Relaxed structures from a DFT study of a 3-layer stack of GaS in AbbA BaaB AbbA stacking; sites lettered from the bottom, anions in capitals

They can include metastable forms, forms that only their symmetry keeps from distorting, and reference structures, such as a clean host or a free molecule. Many lattices were held, and may come from another functional.

A free-standing sheet (6 Ga and 6 S atoms), relaxed in r2SCAN+rVV10:
12
Lattice="3.0972 -1.7882 0 3.0972 1.7882 0 0 0 35" pbc="T T F"
S 0 0 7.411
Ga 2.065 0 8.488
Ga 2.065 0 10.926
S 0 0 12.001
S 2.065 0 15.206
Ga 0 0 16.281
Ga 0 0 18.719
S 2.065 0 19.794
S 0 0 22.999
Ga 2.065 0 24.074
Ga 2.065 0 26.512
S 0 0 27.589

A free-standing sheet (6 Ga and 6 S atoms), relaxed in rev-vdW-DF2:
12
Lattice="3.1181 -1.8002 0 3.1181 1.8002 0 0 0 35" pbc="T T F"
S 0 0 7.393
Ga 2.079 0 8.486
Ga 2.079 0 10.94
S 0 0 12.033
S 2.079 0 15.18
Ga 0 0 16.273
Ga 0 0 18.727
S 2.079 0 19.82
S 0 0 22.967
Ga 2.079 0 24.06
Ga 2.079 0 26.514
S 0 0 27.607

A free-standing sheet (6 Ga and 6 S atoms), relaxed in optB86b-vdW:
12
Lattice="3.1107 -1.796 0 3.1107 1.796 0 0 0 35" pbc="T T F"
S 0 0 7.392
Ga 2.074 0 8.488
Ga 2.074 0 10.937
S 0 0 12.033
S 2.074 0 15.179
Ga 0 0 16.275
Ga 0 0 18.725
S 2.074 0 19.821
S 0 0 22.967
Ga 2.074 0 24.063
Ga 2.074 0 26.512
S 0 0 27.608

A free-standing sheet (6 Ga and 6 S atoms), relaxed in LDA:
12
Lattice="3.059 -1.7661 0 3.059 1.7661 0 0 0 35" pbc="T T F"
S 0 0 7.579
Ga 2.039 0 8.662
Ga 2.039 0 11.072
S 0 0 12.155
S 2.039 0 15.211
Ga 0 0 16.295
Ga 0 0 18.705
S 2.039 0 19.789
S 0 0 22.845
Ga 2.039 0 23.928
Ga 2.039 0 26.338
S 0 0 27.421
